Relaxed point defects in AgAlSTe (I212121)

Each is one defect in a periodic cell, named by the atoms that it adds and removes. Nearby atoms may have rearranged, and its site needn't be the most stable one. Unless it was free, the lattice is the bulk crystal's, which may come from another functional.

S in place of one Ag atom (Ag11Al12S13Te12, charge +1), loosely relaxed in r2SCAN:
48
Lattice="9.4304 2.9453 5.5382 9.4304 -2.9453 -5.5382 0 11.781 0" pbc="T T T"
Ag 9.416 1.355 -4.013
Ag 9.569 7.372 -3.834
S 7.335 0.117 -2.999
S 13.771 -0.041 -2.876
S 11.276 2.902 -2.863
S 5.005 3.031 -2.784
S 7.544 5.922 -2.834
S 5.029 8.851 -2.777
S 13.778 5.81 -2.723
S 11.368 8.836 -2.716
Al 12.493 1.39 -1.718
Ag 9.466 4.543 -1.714
Al 6.32 7.398 -1.66
Ag 3.102 10.458 -1.717
Ag 15.757 10.472 -1.74
Al 6.225 1.51 -1.618
Ag 15.667 4.327 -1.632
Ag 3.256 4.593 -1.621
Al 12.604 7.373 -1.568
S 8.987 10.773 -0.918
Te 7.935 2.831 -0.131
Te 1.664 2.855 -0.084
Te 14.228 8.788 -0.084
Te 4.786 0.026 -0.025
Te 17.359 0.068 0.014
Te 13.973 2.724 -0.043
Te 17.267 5.935 -0.034
Te 11.077 5.951 0.015
Te 1.623 8.76 -0.04
Te 4.927 6.028 0.075
Te 7.863 8.797 0.127
Te 11.058 11.685 0.113
Al 15.672 1.43 1.446
Al 3.129 1.362 1.49
Al 9.371 1.448 1.534
Al 3.143 7.329 1.515
Al 15.724 7.373 1.501
Al 9.563 7.31 1.597
Ag 6.396 4.21 1.679
Ag 12.629 4.366 1.734
Ag 12.727 10.035 1.832
Ag 6.194 10.272 1.836
S 10.606 2.943 2.712
S 8.2 5.907 2.746
S 10.664 8.851 2.823
S 8.168 11.766 2.765
Al 9.437 4.438 3.977
Al 9.403 10.333 4.028

S in place of one Al atom (Ag12Al11S13Te12, charge +1), loosely relaxed in r2SCAN:
48
Lattice="9.4304 2.9453 5.5382 9.4304 -2.9453 -5.5382 0 11.781 0" pbc="T T T"
Ag 9.462 7.176 -3.917
Ag 9.47 1.308 -3.717
S 5.134 2.885 -2.935
S 13.599 0.06 -2.805
S 7.487 5.933 -2.75
S 13.777 5.935 -2.837
S 11.28 8.761 -2.802
S 7.496 -0.04 -2.714
S 11.281 2.996 -2.74
S 5.04 8.847 -2.748
Ag 15.619 10.715 -1.885
Ag 3.136 10.446 -1.762
Ag 9.46 4.593 -1.694
Ag 15.69 4.584 -1.679
Ag 9.505 10.341 -1.672
Ag 3.409 4.196 -1.61
Al 6.288 1.491 -1.549
Al 12.469 1.514 -1.475
Al 6.287 7.419 -1.494
Al 12.586 7.382 -1.536
Te 7.869 2.95 -0.098
Te 1.615 8.706 -0.138
Te 14.233 8.824 -0.103
Te 4.714 0.065 -0.001
Te 1.562 2.875 -0.027
Te 14.193 2.869 -0.035
Te 4.758 5.949 0.033
Te 7.9 8.808 0.044
Te 10.955 0.094 0.116
Te 17.316 0.054 0.054
Te 17.395 5.85 0.087
Te 11.087 5.964 0.074
Al 3.066 1.424 1.523
Al 9.385 7.277 1.527
Al 15.742 7.436 1.494
Al 9.257 1.503 1.583
Al 15.726 1.451 1.557
Al 3.158 7.324 1.562
Ag 12.636 10.244 1.62
Ag 12.541 4.206 1.697
Ag 6.269 4.272 1.707
Ag 6.452 10.483 1.71
S 10.565 2.96 2.771
S 8.133 5.896 2.794
S 10.865 8.602 2.84
S 7.97 12.074 2.912
S 9.651 9.969 3.904
Al 9.376 4.431 4.016

S in place of one Al atom (Ag12Al11S13Te12, charge +2, atomic moments summing to 0.7 μB), relaxed in r2SCAN:
48
Lattice="9.4304 2.9453 5.5382 9.4304 -2.9453 -5.5382 0 11.781 0" pbc="T T T"
Ag 9.504 7.171 -3.953
Ag 9.467 1.304 -3.708
S 5.16 2.901 -2.958
S 13.595 0.05 -2.778
S 13.778 5.947 -2.842
S 7.525 5.954 -2.759
S 11.257 8.767 -2.808
S 7.513 -0.057 -2.734
S 11.274 2.99 -2.729
S 5.051 8.842 -2.739
Ag 3.131 10.449 -1.783
Ag 9.471 4.592 -1.69
Ag 15.667 4.571 -1.664
Ag 9.515 10.352 -1.662
Al 6.29 1.479 -1.577
Ag 3.409 4.196 -1.63
Al 12.458 1.516 -1.454
Al 6.307 7.421 -1.488
Al 12.565 7.382 -1.541
Te 1.653 8.671 -0.158
Te 7.86 2.944 -0.109
Te 14.217 8.826 -0.099
Te 17.31 0.03 0.001
Te 4.699 0.075 -0.022
Te 1.554 2.887 -0.029
Te 14.182 2.869 -0.022
Te 4.77 5.935 0.025
Te 17.396 5.823 0.073
Te 11.074 5.982 0.09
Te 7.891 8.846 0.075
Te 10.947 0.088 0.15
Al 3.049 1.427 1.514
Al 15.721 1.436 1.541
Al 9.361 7.281 1.546
Al 15.766 7.462 1.488
Al 9.267 1.539 1.58
Al 3.18 7.3 1.584
Ag 6.236 4.231 1.689
Ag 12.556 4.236 1.714
Ag 12.644 10.255 1.662
Ag 6.435 10.554 1.722
S 10.578 2.978 2.767
S 8.097 5.889 2.785
S 10.85 8.594 2.878
S 7.984 12.09 2.942
Ag 6.18 13.589 3.587
Al 9.377 4.451 3.995
S 9.664 9.937 3.967

Te in place of one Ag atom (Ag11Al12S12Te13, charge +3), loosely relaxed in r2SCAN:
48
Lattice="9.4304 2.9453 5.5382 9.4304 -2.9453 -5.5382 0 11.781 0" pbc="T T T"
Ag 9.34 1.284 -3.829
Ag 9.448 7.087 -3.817
S 7.268 0.059 -2.764
S 11.293 2.926 -2.839
S 7.456 5.862 -2.75
S 13.827 5.876 -2.758
S 4.922 8.815 -2.813
S 11.445 8.778 -2.778
S 13.863 -0.014 -2.735
S 4.93 3.002 -2.733
Te 9.445 10.416 -2.136
Ag 9.504 4.568 -1.768
Ag 3.131 10.467 -1.759
Al 12.565 1.49 -1.657
Ag 15.728 4.459 -1.684
Ag 3.174 4.686 -1.646
Al 6.201 7.364 -1.638
Ag 15.895 10.421 -1.645
Al 6.155 1.612 -1.439
Al 12.673 7.321 -1.441
Te 11.002 -0.017 -0.054
Te 7.933 2.917 -0.088
Te 1.648 8.776 -0.058
Te 7.86 8.788 -0.097
Te 4.748 0.022 0.032
Te 1.651 2.934 0.026
Te 14.064 2.86 -0.045
Te 11.06 5.935 0.038
Te 14.247 8.811 -0.035
Te 17.303 5.917 0.067
Te 4.858 5.984 0.114
Te 17.419 0.123 0.169
Al 15.572 1.425 1.485
Al 3.247 1.483 1.533
Al 9.317 1.459 1.538
Al 9.474 7.322 1.536
Al 3.141 7.357 1.538
Al 15.679 7.327 1.559
Ag 6.395 4.281 1.746
Ag 12.56 10.088 1.719
Ag 12.579 4.317 1.776
Ag 6.319 10.252 1.756
S 10.581 2.917 2.747
S 8.199 5.909 2.783
S 10.602 8.847 2.782
S 8.158 11.743 2.782
Al 9.462 4.459 4.002
Al 9.409 10.312 4.07

Te in place of one Ag atom (Ag11Al12S12Te13, charge +1, atomic moments summing to 1.2 μB), loosely relaxed in r2SCAN:
48
Lattice="9.4304 2.9453 5.5382 9.4304 -2.9453 -5.5382 0 11.781 0" pbc="T T T"
Ag 9.842 1.533 -3.945
Ag 9.562 7.221 -3.744
S 7.017 0.158 -3.035
S 13.756 -0.031 -2.8
S 4.896 3.026 -2.769
S 7.464 5.895 -2.791
S 13.877 5.867 -2.753
S 11.371 3.06 -2.683
S 4.91 8.751 -2.736
S 11.373 8.78 -2.683
Te 9.217 -0.584 -2.031
Ag 15.804 4.473 -1.663
Ag 3.131 4.659 -1.685
Ag 9.395 4.658 -1.653
Ag 3.095 10.468 -1.708
Ag 15.788 10.495 -1.684
Al 12.565 1.474 -1.6
Al 6.062 1.571 -1.502
Al 6.254 7.347 -1.54
Al 12.642 7.332 -1.521
Te 1.695 2.792 -0.111
Te 7.93 2.786 -0.139
Te 14.144 2.827 -0.084
Te 7.916 8.764 -0.089
Te 14.26 8.752 -0.069
Te 1.645 8.742 -0.023
Te 4.821 5.908 0.097
Te 11.1 5.932 0.069
Te 17.366 5.891 0.122
Te 4.75 11.774 0.063
Te 11.152 11.785 0.112
Te 17.385 11.83 0.134
Al 15.52 1.29 1.465
Al 9.375 1.401 1.546
Al 9.426 7.31 1.507
Al 3.215 7.362 1.541
Al 3.133 1.362 1.569
Al 15.702 7.32 1.55
Ag 6.384 4.16 1.686
Ag 12.591 4.22 1.721
Ag 6.385 10.186 1.712
Ag 12.637 9.966 1.793
S 8.154 5.861 2.736
S 10.552 2.917 2.75
S 10.562 8.821 2.783
S 8.157 11.753 2.813
Al 9.374 4.422 3.996
Al 9.4 10.305 4.07

Te in place of one Ag atom (Ag11Al12S12Te13, charge +2, atomic moments summing to 0.6 μB), loosely relaxed in r2SCAN:
48
Lattice="9.4304 2.9453 5.5382 9.4304 -2.9453 -5.5382 0 11.781 0" pbc="T T T"
Ag 9.724 1.514 -3.998
Ag 9.424 7.003 -3.785
S 7.287 0.113 -2.871
S 13.841 -0.017 -2.752
S 4.931 2.969 -2.766
S 4.905 8.794 -2.768
S 11.449 8.798 -2.827
S 11.328 2.999 -2.709
S 7.4 5.866 -2.721
S 13.802 5.882 -2.727
Te 9.503 -1.202 -2.276
Ag 3.167 4.681 -1.759
Ag 15.727 4.489 -1.664
Ag 9.443 4.672 -1.696
Ag 3.135 10.491 -1.717
Al 12.572 1.468 -1.613
Ag 15.88 10.455 -1.605
Al 6.179 1.579 -1.49
Al 6.188 7.369 -1.531
Al 12.631 7.357 -1.46
Te 1.747 2.861 -0.141
Te 7.919 2.905 -0.098
Te 10.968 11.722 -0.083
Te 14.102 2.832 -0.034
Te 7.828 8.744 -0.015
Te 1.648 8.766 -0.044
Te 14.234 8.807 -0.034
Te 4.816 11.784 0.034
Te 4.768 5.929 0.101
Te 17.312 5.927 0.085
Te 11.064 5.973 0.082
Te 17.436 11.896 0.23
Al 9.298 1.427 1.514
Al 15.571 1.406 1.549
Al 3.264 1.464 1.487
Al 9.388 7.315 1.552
Al 15.668 7.319 1.56
Al 3.153 7.358 1.559
Ag 6.375 4.291 1.722
Ag 12.555 4.26 1.75
Ag 12.553 10.048 1.753
Ag 6.329 10.19 1.794
S 10.56 2.872 2.736
S 8.166 5.865 2.817
S 10.552 8.851 2.776
S 8.133 11.765 2.806
Al 9.441 4.412 4.002
Al 9.389 10.324 4.07

Te in place of one Al atom (Ag12Al11S12Te13, charge +1), loosely relaxed in r2SCAN:
48
Lattice="9.4304 2.9453 5.5382 9.4304 -2.9453 -5.5382 0 11.781 0" pbc="T T T"
Ag 9.482 7.229 -3.756
Ag 9.491 1.203 -3.63
S 5.061 2.859 -2.886
S 13.637 0.072 -2.814
S 11.287 2.968 -2.769
S 7.421 5.945 -2.777
S 13.816 5.904 -2.834
S 7.442 -0.04 -2.705
S 5.001 8.835 -2.738
S 11.316 8.794 -2.737
Ag 9.426 4.616 -1.847
Ag 3.154 10.483 -1.764
Ag 15.744 4.521 -1.687
Ag 9.478 10.417 -1.692
Ag 15.598 10.806 -1.698
Ag 3.386 4.21 -1.58
Al 6.259 1.493 -1.521
Al 12.489 1.515 -1.498
Al 12.606 7.347 -1.542
Al 6.264 7.422 -1.479
Te 7.862 3.001 -0.152
Te 14.245 8.788 -0.127
Te 4.731 0.064 0.037
Te 14.195 2.849 -0.045
Te 1.576 2.858 0.012
Te 11.099 5.843 -0.047
Te 7.975 8.747 0.011
Te 1.638 8.812 -0.03
Te 10.966 0.109 0.108
Te 17.36 0.076 0.12
Te 4.777 5.942 0.06
Te 17.323 5.817 0.207
Al 9.289 1.595 1.489
Al 9.528 7.218 1.481
Al 15.659 7.405 1.543
Al 3.09 1.421 1.55
Al 15.687 1.434 1.566
Al 3.173 7.305 1.56
Ag 12.637 10.226 1.589
Ag 12.558 4.193 1.703
Ag 6.423 10.311 1.667
Ag 6.331 4.305 1.753
S 11.009 8.465 2.7
S 10.562 2.967 2.783
S 8.191 5.913 2.782
S 7.849 12.188 2.751
Te 9.387 10.205 3.746
Al 9.384 4.448 4.038

Ag in place of one S atom (Ag13Al12S11Te12, charge +1), relaxed in r2SCAN:
48
Lattice="9.4304 2.9453 5.5382 9.4304 -2.9453 -5.5382 0 11.781 0" pbc="T T T"
Ag 9.141 6.835 -4.012
Ag 9.487 1.385 -3.849
S 7.34 0.132 -2.865
S 4.906 2.949 -2.772
S 11.339 2.948 -2.774
S 13.845 5.897 -2.803
S 4.976 8.839 -2.77
Ag 10.863 8.835 -2.774
S 13.842 -0.006 -2.741
S 7.343 5.765 -2.683
Ag 9.481 4.502 -1.697
Ag 15.798 4.493 -1.723
Ag 3.129 4.574 -1.679
Ag 3.175 10.497 -1.691
Al 12.594 1.494 -1.571
Al 12.639 7.403 -1.61
Ag 15.879 10.462 -1.644
Al 6.187 1.556 -1.515
Al 6.208 7.378 -1.544
Ag 9.137 10.839 -1.54
Te 7.984 8.716 -0.168
Te 7.901 2.88 -0.05
Te 14.19 2.885 -0.077
Te 14.227 8.799 -0.09
Te 11.1 0.052 0.018
Te 1.659 2.849 0.014
Te 11.09 5.987 -0.028
Te 17.337 5.96 0.044
Te 1.67 8.781 -0.027
Te 4.765 5.947 0.073
Te 4.801 11.816 0.089
Te 17.419 0.126 0.161
Al 9.427 1.446 1.504
Al 15.638 1.461 1.538
Al 9.473 7.34 1.51
Al 15.622 7.282 1.509
Al 3.208 1.434 1.599
Al 3.168 7.344 1.562
Ag 6.45 10.153 1.646
Ag 6.363 4.336 1.722
Ag 12.565 4.275 1.671
Ag 12.613 10.128 1.69
S 10.626 2.935 2.757
S 8.239 5.893 2.763
S 10.625 8.849 2.767
S 8.203 11.784 2.767
Al 9.473 4.444 4.015
Al 9.428 10.337 4.023

Ag in place of one S atom (Ag13Al12S11Te12, charge +3), loosely relaxed in r2SCAN:
48
Lattice="9.4304 2.9453 5.5382 9.4304 -2.9453 -5.5382 0 11.781 0" pbc="T T T"
Ag 9.157 6.922 -4.125
Ag 9.418 1.431 -3.616
S 7.341 0.077 -2.823
S 13.859 5.85 -2.788
S 4.995 8.78 -2.781
S 11.333 2.927 -2.725
S 4.907 2.96 -2.718
S 7.41 5.839 -2.718
S 13.899 0.059 -2.644
Ag 9.373 4.409 -1.813
Ag 3.354 10.488 -1.831
Ag 15.798 4.586 -1.659
Ag 3.089 4.554 -1.616
Ag 15.864 10.35 -1.648
Al 6.208 1.537 -1.537
Al 12.572 1.523 -1.467
Al 6.255 7.376 -1.5
Ag 9.154 10.926 -1.462
Al 12.954 6.758 -0.97
Te 7.998 8.757 -0.144
Te 7.894 2.828 -0.032
Te 14.213 2.912 -0.037
Te 1.744 8.744 -0.025
Te 14.182 8.758 -0.028
Te 17.326 0.132 0.078
Te 1.453 2.892 0.055
Te 10.894 5.792 0.084
Te 4.783 5.918 0.072
Te 17.357 5.964 0.132
Te 11.148 11.774 0.088
Te 4.829 11.802 0.179
Ag 1.714 11.654 0.279
Al 3.593 2.044 1.125
Al 9.438 1.387 1.51
Al 15.621 1.445 1.561
Al 3.183 7.261 1.593
Al 15.66 7.3 1.593
Al 9.419 7.392 1.561
Ag 6.407 4.345 1.716
Ag 12.588 4.219 1.752
Ag 6.523 10.025 1.79
Ag 12.575 10.028 1.816
S 10.606 2.908 2.789
S 8.152 5.951 2.777
S 8.203 11.755 2.79
S 10.606 8.814 2.862
Al 9.344 4.427 3.903
Al 9.406 10.335 4.073

Ag in place of one S atom (Ag13Al12S11Te12, charge -1), relaxed in r2SCAN:
48
Lattice="9.4304 2.9453 5.5382 9.4304 -2.9453 -5.5382 0 11.781 0" pbc="T T T"
Ag 9.806 1.716 -4.212
Al 12.235 -1.109 -3.864
Ag 9.913 6.513 -3.288
S 13.848 5.788 -2.888
S 7.417 0.058 -2.755
S 5.037 2.923 -2.787
S 7.463 5.794 -2.826
S 5.042 8.799 -2.788
S 13.819 0.081 -2.689
S 11.409 2.993 -2.731
Ag 10.949 8.871 -2.68
Ag 9.859 -0.52 -2.403
Ag 15.671 4.408 -1.723
Al 12.256 6.967 -1.71
Ag 3.276 10.424 -1.662
Al 6.352 7.368 -1.599
Al 6.172 1.454 -1.482
Al 12.6 1.503 -1.455
Ag 9.467 4.348 -1.483
Ag 15.841 10.328 -1.341
Te 1.746 3.067 -0.425
Te 8.121 8.781 -0.315
Te 14.024 8.563 -0.193
Te 1.622 8.678 -0.153
Te 4.792 5.908 -0.095
Te 7.802 2.82 0.029
Te 17.271 5.928 -0.042
Te 11.018 0.094 0.089
Te 14.205 2.854 0.07
Te 4.569 0.211 0.18
Te 11.124 5.672 0.317
Te 17.552 11.81 0.272
Ag 6.375 10.213 1.332
Al 3.2 7.296 1.425
Al 9.374 7.266 1.432
Al 15.639 7.311 1.461
Al 9.344 1.424 1.587
Al 15.773 1.415 1.577
Ag 12.697 10.157 1.604
Ag 6.248 4.371 1.721
Ag 12.633 4.017 2.029
S 10.503 8.884 2.579
S 8.112 5.876 2.747
S 8.057 11.746 2.752
S 10.493 2.841 2.916
Ag 12.66 7.74 3.439
Al 9.345 10.291 3.915
Al 9.362 4.466 4.046

Ag in place of one S atom (Ag13Al12S11Te12, charge +2, atomic moments summing to 0.6 μB), loosely relaxed in r2SCAN:
48
Lattice="9.4304 2.9453 5.5382 9.4304 -2.9453 -5.5382 0 11.781 0" pbc="T T T"
Ag 11.616 8.174 -4.005
Ag 9.138 6.836 -3.898
Ag 9.523 1.411 -3.837
S 7.374 0.137 -2.91
S 4.853 2.96 -2.811
S 13.872 5.815 -2.782
S 13.9 0.046 -2.67
S 11.313 2.937 -2.71
S 7.261 5.763 -2.721
S 4.946 8.873 -2.72
Ag 15.816 4.444 -1.722
Ag 3.088 4.592 -1.692
Ag 9.388 4.581 -1.719
Al 12.612 7.385 -1.715
Al 6.229 1.606 -1.626
Ag 15.9 10.464 -1.567
Al 12.568 1.494 -1.508
Al 6.169 7.376 -1.531
Ag 3.142 10.487 -1.431
Ag 9.036 10.87 -1.436
Te 14.161 8.809 -0.153
Te 7.91 2.885 -0.055
Te 14.2 2.872 -0.057
Te 11.068 6.018 -0.089
Te 7.947 8.688 -0.14
Te 1.664 2.849 0.02
Te 17.318 5.941 0.045
Te 1.627 8.657 0.035
Te 11.09 11.779 0.03
Te 4.948 0.091 0.112
Te 4.759 5.879 0.066
Te 17.459 0.102 0.188
Al 15.557 7.286 1.446
Al 9.466 1.442 1.501
Al 15.648 1.436 1.549
Al 3.364 1.603 1.534
Al 9.459 7.334 1.503
Ag 12.529 4.311 1.598
Al 3.2 7.246 1.605
Ag 6.398 4.338 1.73
Ag 6.451 10.065 1.71
Ag 12.647 10.147 1.724
S 10.692 2.916 2.767
S 8.273 5.863 2.774
S 10.616 8.853 2.755
S 8.191 11.812 2.763
Al 9.497 4.403 4.009
Al 9.35 10.307 3.974

Ag in place of one S atom (Ag13Al12S11Te12, charge -2, atomic moments summing to 0.4 μB), relaxed in r2SCAN:
48
Lattice="9.4304 2.9453 5.5382 9.4304 -2.9453 -5.5382 0 11.781 0" pbc="T T T"
Ag 9.954 1.729 -4.357
Al 12.153 -1.101 -3.822
Ag 10.005 6.419 -3.226
S 13.867 5.848 -2.871
S 5.072 2.923 -2.787
S 7.477 5.804 -2.815
S 5.048 8.789 -2.778
S 7.403 0.01 -2.745
S 13.827 0.035 -2.705
S 11.413 3.013 -2.746
Ag 10.84 8.894 -2.641
Ag 9.939 -0.361 -2.482
Ag 15.633 4.397 -1.656
Al 12.197 6.983 -1.734
Ag 3.289 10.44 -1.675
Al 6.356 7.355 -1.595
Al 6.177 1.422 -1.497
Al 12.516 1.411 -1.516
Ag 9.576 4.341 -1.381
Ag 15.787 10.357 -1.366
Te 1.823 3 -0.531
Te 8.132 8.764 -0.311
Te 14.031 8.547 -0.169
Te 1.607 8.712 -0.2
Te 4.76 5.96 -0.064
Te 7.817 2.806 0.002
Te 14.137 2.793 0.046
Te 17.29 5.913 -0.02
Te 10.995 11.824 0.144
Te 4.57 0.221 0.173
Te 17.535 11.821 0.255
Te 11.183 5.718 0.404
Ag 6.384 10.223 1.311
Al 9.359 7.255 1.458
Al 15.665 7.326 1.475
Al 3.168 7.394 1.462
Al 9.323 1.405 1.601
Al 15.749 1.413 1.568
Ag 12.72 10.156 1.626
Ag 6.236 4.349 1.666
Ag 12.674 3.997 2.066
S 10.484 8.874 2.597
S 8.063 5.877 2.75
S 8.019 11.745 2.767
S 10.464 2.843 2.895
Ag 12.708 7.78 3.42
Al 9.326 10.29 3.911
Al 9.341 4.47 4.023

Ag in place of one Te atom (Ag13Al12S12Te11, charge +1), loosely relaxed in r2SCAN:
48
Lattice="9.4304 2.9453 5.5382 9.4304 -2.9453 -5.5382 0 11.781 0" pbc="T T T"
Ag 9.813 -1.398 -4.728
Ag 10.672 1.041 -4.362
Ag 9.483 7.508 -3.841
S 7.43 -0.043 -2.752
S 11.37 2.935 -2.803
S 5.098 2.969 -2.787
S 7.579 5.915 -2.768
S 13.821 5.916 -2.767
S 5.013 8.725 -2.786
S 13.806 0.065 -2.715
S 11.365 8.913 -2.652
Ag 9.453 4.398 -1.677
Ag 9.37 10.359 -1.679
Al 6.255 1.47 -1.519
Al 12.585 1.521 -1.469
Ag 15.709 4.654 -1.477
Al 6.297 7.322 -1.513
Al 12.58 7.343 -1.502
Ag 3.363 10.19 -1.531
Te 17.086 0.012 -0.042
Te 4.463 0.373 0.021
Te 7.887 2.822 0.008
Te 4.697 5.909 0.012
Te 10.964 5.978 0.031
Te 14.269 8.648 -0.007
Te 1.573 8.798 0.021
Te 7.746 8.84 0.043
Te 11.028 0.06 0.05
Te 14.098 2.96 0.071
Te 17.59 5.768 0.214
Al 3.172 7.389 1.535
Al 9.363 7.41 1.499
Al 9.446 1.445 1.581
Al 15.572 1.485 1.617
Al 2.862 1.804 1.608
Al 15.898 7.274 1.55
Ag 12.577 10.137 1.614
Ag 6.116 10.563 1.587
Ag 6.345 4.388 1.667
Ag 12.496 4.443 1.778
S 10.588 2.976 2.848
S 8.089 6.016 2.802
S 10.623 8.786 2.801
S 8.231 11.715 2.784
Ag 12.791 7.696 3.428
Ag 6.162 13.025 3.556
Al 9.114 4.336 3.8
Al 9.433 10.264 4.085

Ag in place of one Te atom (Ag13Al12S12Te11, charge -1), loosely relaxed in r2SCAN:
48
Lattice="9.4304 2.9453 5.5382 9.4304 -2.9453 -5.5382 0 11.781 0" pbc="T T T"
Ag 10.797 1.449 -4.374
Ag 9.439 7.457 -3.741
Al 12.222 -1.208 -3.576
S 4.917 8.702 -2.786
S 14.005 5.778 -2.748
S 7.518 5.865 -2.713
Ag 9.797 -0.47 -2.596
S 7.278 -0.035 -2.582
S 5.024 3.047 -2.631
S 11.443 3.078 -2.6
S 11.445 8.677 -2.558
S 13.834 0.029 -2.511
Ag 3.235 10.27 -1.553
Ag 15.902 4.267 -1.479
Ag 9.381 4.45 -1.526
Al 12.773 7.239 -1.514
Al 6.17 7.268 -1.509
Ag 15.967 10.414 -1.5
Al 6.103 1.476 -1.428
Al 12.589 1.526 -1.35
Te 4.399 5.802 -0.155
Te 7.782 8.886 -0.237
Te 10.908 11.74 -0.067
Te 14.355 8.653 -0.003
Te 17.438 0.333 0.122
Te 7.801 2.79 0.053
Te 11.005 6.027 0.051
Te 1.529 8.766 0.079
Te 4.353 0.368 0.159
Te 14.105 2.932 0.203
Te 17.559 5.731 0.235
Ag 0.8 1.996 0.257
Al 9.277 7.519 1.382
Ag 6.107 10.388 1.42
Al 9.338 1.301 1.536
Ag 6.032 4.332 1.517
Ag 12.524 10.093 1.536
Al 15.845 7.227 1.62
Al 3.214 7.38 1.559
Al 15.641 1.41 1.68
Ag 12.502 4.601 1.878
S 8.104 5.892 2.447
S 10.63 2.729 2.701
S 10.594 8.792 2.766
S 8.112 11.645 2.811
Al 9.883 4.775 3.323
Ag 11.692 6.556 4.025
Al 9.402 10.234 4.076

Ag in place of one Te atom (Ag13Al12S12Te11, charge -3), loosely relaxed in r2SCAN:
48
Lattice="9.4304 2.9453 5.5382 9.4304 -2.9453 -5.5382 0 11.781 0" pbc="T T T"
Ag 8.463 0.588 -4.843
Ag 9.55 7.465 -3.686
S 5.086 2.935 -2.763
S 11.438 2.921 -2.808
Ag 10.127 -0.295 -2.652
S 13.956 5.776 -2.709
S 4.925 8.765 -2.671
S 7.32 -0.128 -2.605
S 7.56 5.934 -2.627
S 11.552 8.729 -2.611
S 14.073 -0.038 -2.485
Al 12.617 1.428 -1.561
Ag 9.633 4.38 -1.608
Ag 3.036 10.627 -1.622
Al 6.19 1.456 -1.491
Ag 15.931 4.413 -1.463
Al 12.716 7.241 -1.469
Al 6.255 7.37 -1.43
Ag 15.97 10.191 -1.332
Te 4.528 5.885 -0.158
Te 8.028 8.873 -0.246
Te 7.864 2.863 -0.052
Te 10.946 0.093 -0.002
Te 14.196 2.814 0.047
Te 17.435 0.17 0.122
Te 1.615 8.81 0.055
Te 14.123 8.751 0.13
Te 4.677 0.161 0.174
Te 11.083 5.961 0.153
Te 17.331 6.18 0.166
Ag 1.622 2.979 0.393
Ag 6.122 4.382 1.517
Al 3.227 7.338 1.547
Al 9.348 7.472 1.491
Ag 6.304 10.146 1.497
Al 15.661 1.31 1.644
Al 9.343 1.46 1.584
Ag 12.222 3.762 1.584
Al 15.716 7.453 1.717
Ag 12.42 10.251 1.748
Al 3.133 1.686 1.797
S 8.028 5.963 2.526
S 8.124 11.702 2.743
S 10.335 2.921 2.945
S 10.573 8.813 2.874
Ag 12.021 5.87 3.482
Al 9.442 10.373 4.029
Al 9.475 5.144 4.167

Ag in place of one Te atom (Ag13Al12S12Te11, charge -2, atomic moments summing to 0.5 μB), loosely relaxed in r2SCAN:
48
Lattice="9.4304 2.9453 5.5382 9.4304 -2.9453 -5.5382 0 11.781 0" pbc="T T T"
Ag 11.004 1.314 -4.301
Ag 9.461 7.502 -3.808
Al 12.172 -1.134 -3.606
S 14.019 5.74 -2.791
S 7.552 5.899 -2.771
S 4.897 8.685 -2.75
Ag 9.772 -0.501 -2.565
S 7.264 -0.077 -2.555
S 5.161 3.095 -2.645
S 11.448 3.058 -2.6
S 11.47 8.693 -2.634
S 13.829 0.069 -2.516
Ag 9.311 4.358 -1.574
Al 12.764 7.223 -1.602
Al 6.198 7.257 -1.518
Ag 3.22 10.28 -1.534
Ag 15.931 10.407 -1.524
Al 6.133 1.483 -1.434
Ag 15.858 4.17 -1.438
Al 12.588 1.532 -1.303
Te 4.448 5.759 -0.169
Te 7.799 8.864 -0.224
Te 10.977 6.008 -0.108
Te 14.323 8.629 -0.038
Te 10.894 11.744 -0.037
Te 17.351 0.335 0.133
Te 4.342 0.416 0.134
Te 7.794 2.768 0.109
Te 1.521 8.716 0.07
Ag 0.649 2.022 0.236
Te 17.562 5.693 0.22
Te 13.998 2.987 0.315
Al 9.317 7.467 1.353
Ag 6.072 10.395 1.363
Al 3.22 7.331 1.531
Ag 12.545 10.106 1.526
Al 9.313 1.262 1.601
Ag 6.128 4.444 1.609
Al 15.907 7.251 1.551
Al 15.581 1.411 1.696
Ag 12.456 5.005 1.997
S 8.191 5.874 2.496
S 10.604 8.785 2.73
S 10.555 2.609 2.838
S 8.062 11.58 2.818
Al 10.108 4.801 3.229
Ag 11.613 6.678 4.129
Al 9.39 10.182 4.06

Ag in place of one Al atom (Ag13Al11S12Te12, charge -2), loosely relaxed in r2SCAN:
48
Lattice="9.4304 2.9453 5.5382 9.4304 -2.9453 -5.5382 0 11.781 0" pbc="T T T"
Ag 9.39 1.286 -3.717
Ag 9.46 7.155 -3.736
S 13.768 0.045 -2.79
S 4.927 2.918 -2.754
S 11.391 2.943 -2.787
S 7.338 5.906 -2.795
S 7.39 -0.071 -2.67
S 13.902 5.874 -2.715
S 4.945 8.817 -2.738
S 11.376 8.847 -2.72
Ag 9.486 4.656 -1.986
Ag 15.78 10.576 -1.798
Ag 3.135 4.471 -1.67
Ag 9.459 10.423 -1.665
Ag 3.082 10.442 -1.591
Al 6.235 1.527 -1.534
Al 12.559 1.498 -1.526
Ag 15.847 4.531 -1.52
Al 6.209 7.377 -1.513
Al 12.648 7.372 -1.547
Te 7.943 3.006 -0.233
Te 11.076 5.88 -0.088
Te 7.935 8.686 -0.056
Te 14.276 8.772 -0.102
Te 4.753 0.099 0.047
Te 14.198 2.838 -0.011
Te 1.571 2.867 0.038
Te 11.022 0.116 0.059
Te 4.747 5.938 0.074
Te 1.654 8.782 0.079
Te 17.346 11.829 0.132
Te 17.379 5.94 0.22
Al 9.294 1.537 1.464
Al 9.535 7.273 1.504
Al 15.658 7.259 1.525
Al 15.66 1.402 1.595
Al 3.14 1.458 1.564
Al 3.186 7.415 1.564
Ag 12.58 10.109 1.586
Ag 6.372 10.194 1.643
Ag 6.396 4.32 1.66
Ag 12.548 4.263 1.692
S 7.969 11.988 2.586
S 10.761 8.676 2.654
S 10.56 2.953 2.765
S 8.211 5.883 2.781
Ag 9.37 10.384 3.886
Al 9.396 4.423 4.049
